Relaxed structures from a DFT study of the reaction Br* + H* → HBr(g) (recombinative desorption) at the two atoms of one dimer (Ge-Br and Ge-H) on otherwise Cl-covered Si(001)-2×1

They can include metastable forms, forms that only their symmetry keeps from distorting, and reference structures, such as a clean host or a free molecule. Many lattices were held, and may come from another functional. Learned potentials proposed many of the starting structures, and made any amorphous part.

A slab (1 Br, 14 Cl, 2 Ge, 33 H and 110 Si atoms), relaxed in r2SCAN+rVV10 with the first 64 atoms held:
160
Lattice="15.3748 0 0 0 15.3748 0 0 0 25" pbc="T T F"
H 1.922 0.789 6
H 5.766 0.789 6
H 9.609 0.789 6
H 13.453 0.789 6
H 1.922 3.055 6
H 5.766 3.055 6
H 9.609 3.055 6
H 13.453 3.055 6
H 1.922 4.633 6
H 5.766 4.633 6
H 9.609 4.633 6
H 13.453 4.633 6
H 1.922 6.899 6
H 5.766 6.899 6
H 9.609 6.899 6
H 13.453 6.899 6
H 1.922 8.476 6
H 5.766 8.476 6
H 9.609 8.476 6
H 13.453 8.476 6
H 1.922 10.742 6
H 5.766 10.742 6
H 9.609 10.742 6
H 13.453 10.742 6
H 1.922 12.32 6
H 5.766 12.32 6
H 9.609 12.32 6
H 13.453 12.32 6
H 1.922 14.586 6
H 5.766 14.586 6
H 9.609 14.586 6
H 13.453 14.586 6
Si 1.922 1.922 6.968
Si 5.766 1.922 6.968
Si 9.609 1.922 6.968
Si 13.453 1.922 6.968
Si 1.922 5.766 6.968
Si 5.766 5.766 6.968
Si 9.609 5.766 6.968
Si 13.453 5.766 6.968
Si 1.922 9.609 6.968
Si 5.766 9.609 6.968
Si 9.609 9.609 6.968
Si 13.453 9.609 6.968
Si 1.922 13.453 6.968
Si 5.766 13.453 6.968
Si 9.609 13.453 6.968
Si 13.453 13.453 6.968
Si 0 1.922 8.327
Si 3.844 1.922 8.327
Si 7.687 1.922 8.327
Si 11.531 1.922 8.327
Si 0 5.766 8.327
Si 3.844 5.766 8.327
Si 7.687 5.766 8.327
Si 11.531 5.766 8.327
Si 0 9.609 8.327
Si 3.844 9.609 8.327
Si 7.687 9.609 8.327
Si 11.531 9.609 8.327
Si 0 13.453 8.327
Si 3.844 13.453 8.327
Si 7.687 13.453 8.327
Si 11.531 13.453 8.327
Si 3.874 0 9.681
Si 7.657 0 9.683
Si 11.563 0 9.681
Si 15.344 0 9.682
Si 3.874 3.843 9.681
Si 7.655 3.844 9.683
Si 11.56 3.843 9.68
Si 15.345 3.843 9.681
Si 3.876 7.687 9.684
Si 7.656 7.687 9.684
Si 11.557 7.687 9.685
Si 15.342 7.687 9.683
Si 3.874 11.531 9.681
Si 7.655 11.531 9.683
Si 11.56 11.532 9.68
Si 15.345 11.532 9.681
Si 1.922 0 10.959
Si 9.612 0 10.959
Si 1.923 3.843 10.959
Si 9.608 3.842 10.959
Si 1.921 7.687 10.959
Si 9.605 7.687 10.968
Si 1.923 11.531 10.959
Si 9.608 11.532 10.959
Si 5.765 0 11.114
Si 13.453 0 11.115
Si 5.763 3.844 11.116
Si 13.452 3.84 11.109
Si 5.767 7.687 11.12
Si 13.449 7.687 11.115
Si 5.763 11.531 11.116
Si 13.452 11.535 11.11
Si 1.922 1.921 12.279
Si 9.612 1.921 12.279
Si 1.923 5.765 12.279
Si 9.607 5.76 12.284
Si 1.923 9.609 12.279
Si 9.607 9.615 12.284
Si 1.922 13.452 12.279
Si 9.612 13.453 12.279
Si 5.764 1.921 12.51
Si 13.453 1.921 12.51
Si 5.759 5.764 12.516
Si 13.448 5.758 12.504
Si 5.76 9.61 12.517
Si 13.449 9.616 12.503
Si 5.764 13.453 12.511
Si 13.453 13.454 12.51
Si 0.088 5.76 13.749
Si 0.088 9.615 13.749
Si 0.093 1.921 13.759
Si 3.75 1.922 13.76
Si 7.781 1.914 13.755
Si 11.44 1.918 13.763
Si 7.775 5.73 13.761
Si 11.439 5.748 13.755
Si 3.745 5.769 13.769
Si 3.745 9.605 13.769
Si 7.775 9.644 13.762
Si 11.439 9.627 13.755
Si 0.093 13.453 13.759
Si 3.75 13.453 13.76
Si 7.781 13.46 13.755
Si 11.44 13.458 13.762
Si 0.712 0 14.97
Si 3.131 0 14.971
Si 8.399 0 14.969
Si 10.817 0 14.971
Si 0.711 3.844 14.969
Si 3.129 3.843 14.973
Si 8.401 3.821 14.978
Si 10.82 3.837 14.971
Si 0.687 7.687 14.955
Si 3.106 7.687 14.983
Ge 8.402 7.687 15.002
Ge 10.897 7.687 15.041
Si 0.711 11.53 14.969
Si 3.13 11.532 14.973
Si 10.821 11.538 14.97
Si 8.402 11.553 14.978
H 11.425 7.688 16.477
Cl 0.009 0.001 16.904
Cl 3.834 0 16.904
Cl 7.693 0 16.901
Cl 11.52 -0.001 16.905
Cl 0.008 3.845 16.903
Cl 3.833 3.842 16.905
Cl 7.699 3.809 16.91
Cl 11.518 3.889 16.908
Cl 3.743 7.689 16.937
Cl 15.308 7.688 16.873
Cl 0.008 11.528 16.903
Cl 3.834 11.534 16.905
Cl 11.521 11.486 16.906
Cl 7.702 11.565 16.91
Br 7.559 7.686 17.163

A slab (1 Br, 14 Cl, 2 Ge, 33 H and 110 Si atoms), relaxed in r2SCAN+rVV10 with the first 64 atoms held:
160
Lattice="15.3748 0 0 0 15.3748 0 0 0 25" pbc="T T F"
H 1.922 0.789 6
H 5.766 0.789 6
H 9.609 0.789 6
H 13.453 0.789 6
H 1.922 3.055 6
H 5.766 3.055 6
H 9.609 3.055 6
H 13.453 3.055 6
H 1.922 4.633 6
H 5.766 4.633 6
H 9.609 4.633 6
H 13.453 4.633 6
H 1.922 6.899 6
H 5.766 6.899 6
H 9.609 6.899 6
H 13.453 6.899 6
H 1.922 8.476 6
H 5.766 8.476 6
H 9.609 8.476 6
H 13.453 8.476 6
H 1.922 10.742 6
H 5.766 10.742 6
H 9.609 10.742 6
H 13.453 10.742 6
H 1.922 12.32 6
H 5.766 12.32 6
H 9.609 12.32 6
H 13.453 12.32 6
H 1.922 14.586 6
H 5.766 14.586 6
H 9.609 14.586 6
H 13.453 14.586 6
Si 1.922 1.922 6.968
Si 5.766 1.922 6.968
Si 9.609 1.922 6.968
Si 13.453 1.922 6.968
Si 1.922 5.766 6.968
Si 5.766 5.766 6.968
Si 9.609 5.766 6.968
Si 13.453 5.766 6.968
Si 1.922 9.609 6.968
Si 5.766 9.609 6.968
Si 9.609 9.609 6.968
Si 13.453 9.609 6.968
Si 1.922 13.453 6.968
Si 5.766 13.453 6.968
Si 9.609 13.453 6.968
Si 13.453 13.453 6.968
Si 0 1.922 8.327
Si 3.844 1.922 8.327
Si 7.687 1.922 8.327
Si 11.531 1.922 8.327
Si 0 5.766 8.327
Si 3.844 5.766 8.327
Si 7.687 5.766 8.327
Si 11.531 5.766 8.327
Si 0 9.609 8.327
Si 3.844 9.609 8.327
Si 7.687 9.609 8.327
Si 11.531 9.609 8.327
Si 0 13.453 8.327
Si 3.844 13.453 8.327
Si 7.687 13.453 8.327
Si 11.531 13.453 8.327
Si 3.875 0 9.682
Si 7.659 0 9.682
Si 11.564 0 9.681
Si 15.345 0 9.681
Si 3.872 3.843 9.68
Si 7.66 3.844 9.682
Si 11.562 3.844 9.683
Si 15.338 3.844 9.683
Si 3.873 7.687 9.681
Si 7.662 7.687 9.681
Si 11.562 7.687 9.685
Si 15.337 7.687 9.682
Si 3.872 11.532 9.68
Si 7.66 11.531 9.682
Si 11.562 11.531 9.683
Si 15.338 11.53 9.683
Si 1.922 0 10.958
Si 9.613 0 10.96
Si 1.919 3.842 10.956
Si 9.61 3.846 10.964
Si 1.918 7.687 10.954
Si 9.609 7.687 10.966
Si 1.919 11.532 10.956
Si 9.61 11.528 10.964
Si 5.768 0 11.114
Si 13.455 0 11.114
Si 5.765 3.839 11.109
Si 13.449 3.852 11.122
Si 5.769 7.687 11.107
Si 13.451 7.687 11.123
Si 5.766 11.536 11.109
Si 13.449 11.523 11.122
Si 1.922 1.922 12.278
Si 9.616 1.921 12.28
Si 1.915 5.765 12.274
Si 9.643 5.768 12.292
Si 1.915 9.609 12.274
Si 9.643 9.607 12.292
Si 1.922 13.452 12.278
Si 9.616 13.453 12.28
Si 5.768 1.921 12.511
Si 13.452 1.922 12.507
Si 5.76 5.765 12.498
Si 13.424 5.77 12.527
Si 5.761 9.61 12.498
Si 13.424 9.605 12.527
Si 5.768 13.453 12.511
Si 13.452 13.452 12.507
Si 7.774 5.72 13.739
Si 3.748 5.761 13.749
Si 3.748 9.613 13.748
Si 7.774 9.654 13.739
Si 0.092 1.922 13.756
Si 3.752 1.921 13.757
Si 7.784 1.916 13.757
Si 11.444 1.925 13.764
Si 0.084 5.767 13.753
Si 11.43 5.851 13.816
Si 11.43 9.523 13.816
Si 0.084 9.608 13.752
Si 11.444 13.449 13.764
Si 0.092 13.453 13.756
Si 3.752 13.454 13.757
Si 7.784 13.459 13.758
Ge 8.652 7.687 14.781
Si 10.848 3.871 14.949
Si 3.134 7.687 14.95
Si 10.849 11.504 14.949
Si 0.712 0 14.968
Si 3.131 0 14.969
Si 8.407 0 14.97
Si 10.825 0 14.97
Si 0.709 3.846 14.965
Si 3.128 3.843 14.965
Si 8.43 3.827 14.961
Si 0.712 7.687 14.965
Si 0.709 11.528 14.964
Si 3.128 11.532 14.965
Si 8.43 11.547 14.961
Ge 11.1 7.687 15.444
Cl 0.009 -0.001 16.902
Cl 3.836 0 16.903
Cl 7.696 -0.001 16.903
Cl 11.524 0.001 16.907
Cl 0.009 3.844 16.901
Cl 3.837 3.85 16.9
Cl 7.717 3.853 16.9
Cl 11.514 3.868 16.905
Cl 0.001 7.687 16.9
Cl 3.892 7.688 16.88
Cl 0.009 11.529 16.901
Cl 3.838 11.525 16.9
Cl 7.72 11.519 16.901
Cl 11.515 11.506 16.906
Br 7.476 7.687 17.307
H 8.813 7.706 17.822

A slab (1 Br, 14 Cl, 2 Ge, 33 H and 110 Si atoms), relaxed in r2SCAN+rVV10 with the first 64 atoms held:
160
Lattice="15.3748 0 0 0 15.3748 0 0 0 25" pbc="T T F"
H 1.922 0.789 6
H 5.766 0.789 6
H 9.609 0.789 6
H 13.453 0.789 6
H 1.922 3.055 6
H 5.766 3.055 6
H 9.609 3.055 6
H 13.453 3.055 6
H 1.922 4.633 6
H 5.766 4.633 6
H 9.609 4.633 6
H 13.453 4.633 6
H 1.922 6.899 6
H 5.766 6.899 6
H 9.609 6.899 6
H 13.453 6.899 6
H 1.922 8.476 6
H 5.766 8.476 6
H 9.609 8.476 6
H 13.453 8.476 6
H 1.922 10.742 6
H 5.766 10.742 6
H 9.609 10.742 6
H 13.453 10.742 6
H 1.922 12.32 6
H 5.766 12.32 6
H 9.609 12.32 6
H 13.453 12.32 6
H 1.922 14.586 6
H 5.766 14.586 6
H 9.609 14.586 6
H 13.453 14.586 6
Si 1.922 1.922 6.968
Si 5.766 1.922 6.968
Si 9.609 1.922 6.968
Si 13.453 1.922 6.968
Si 1.922 5.766 6.968
Si 5.766 5.766 6.968
Si 9.609 5.766 6.968
Si 13.453 5.766 6.968
Si 1.922 9.609 6.968
Si 5.766 9.609 6.968
Si 9.609 9.609 6.968
Si 13.453 9.609 6.968
Si 1.922 13.453 6.968
Si 5.766 13.453 6.968
Si 9.609 13.453 6.968
Si 13.453 13.453 6.968
Si 0 1.922 8.327
Si 3.844 1.922 8.327
Si 7.687 1.922 8.327
Si 11.531 1.922 8.327
Si 0 5.766 8.327
Si 3.844 5.766 8.327
Si 7.687 5.766 8.327
Si 11.531 5.766 8.327
Si 0 9.609 8.327
Si 3.844 9.609 8.327
Si 7.687 9.609 8.327
Si 11.531 9.609 8.327
Si 0 13.453 8.327
Si 3.844 13.453 8.327
Si 7.687 13.453 8.327
Si 11.531 13.453 8.327
Si 3.875 0 9.683
Si 7.659 0 9.684
Si 11.56 0 9.684
Si 15.344 0 9.681
Si 3.874 3.843 9.682
Si 7.659 3.844 9.684
Si 11.558 3.842 9.683
Si 15.339 3.844 9.683
Si 3.872 7.687 9.68
Si 7.662 7.687 9.681
Si 11.566 7.686 9.681
Si 15.341 7.687 9.682
Si 3.873 11.532 9.68
Si 7.659 11.531 9.682
Si 11.563 11.533 9.679
Si 15.341 11.531 9.682
Si 1.921 -0.001 10.958
Si 9.608 0.001 10.968
Si 1.92 3.843 10.957
Si 9.608 3.846 10.967
Si 1.92 7.686 10.957
Si 9.613 7.684 10.958
Si 1.921 11.53 10.957
Si 9.613 11.531 10.958
Si 5.768 0.001 11.117
Si 13.453 0 11.114
Si 5.766 3.842 11.116
Si 13.448 3.849 11.118
Si 5.767 7.684 11.107
Si 13.454 7.686 11.119
Si 5.765 11.533 11.112
Si 13.45 11.527 11.116
Si 1.92 1.921 12.278
Si 9.61 1.924 12.289
Si 1.918 5.765 12.278
Si 9.647 5.77 12.29
Si 1.921 9.608 12.278
Si 9.661 9.608 12.274
Si 9.614 13.449 12.285
Si 1.92 13.452 12.277
Si 5.768 1.922 12.517
Si 13.451 1.923 12.507
Si 5.76 5.77 12.51
Si 13.422 5.766 12.518
Si 5.756 9.603 12.5
Si 13.427 9.609 12.514
Si 5.764 13.451 12.512
Si 13.453 13.452 12.506
Si 7.783 5.734 13.741
Si 0.077 5.761 13.744
Si 0.08 9.612 13.743
Si 7.791 9.625 13.704
Si 0.09 1.922 13.757
Si 3.749 1.922 13.758
Si 7.78 1.921 13.775
Si 11.443 1.928 13.766
Si 3.745 5.767 13.764
Si 11.434 5.855 13.811
Si 11.44 9.513 13.805
Si 3.747 9.605 13.765
Si 0.091 13.453 13.758
Si 3.748 13.454 13.758
Si 7.778 13.46 13.766
Si 11.445 13.45 13.765
Ge 8.68 7.688 14.815
Si 10.852 3.877 14.949
Si 8.446 11.518 14.909
Si 10.863 11.494 14.937
Si 0.71 0.001 14.968
Si 3.129 0.001 14.969
Si 8.412 0 14.979
Si 10.83 0.001 14.972
Si 0.706 3.848 14.966
Si 3.125 3.843 14.968
Si 8.433 3.845 14.964
Si 0.681 7.687 14.95
Si 3.097 7.685 14.97
Si 0.707 11.526 14.965
Si 3.127 11.531 14.965
Ge 11.138 7.687 15.451
Cl 0.007 3.845 16.901
Cl 3.836 3.841 16.902
Cl 7.717 3.946 16.904
Cl 11.522 3.868 16.903
Cl 3.728 7.684 16.935
Cl 15.319 7.689 16.875
Cl 7.71 11.401 16.889
Cl 0.006 11.524 16.9
Cl 3.841 11.53 16.902
Cl 11.495 11.494 16.903
Cl 0.007 15.373 16.903
Cl 3.839 15.373 16.902
Cl 7.71 15.354 16.918
Cl 11.527 15.371 16.909
H 7.519 9.343 17.128
Br 7.429 7.872 17.187
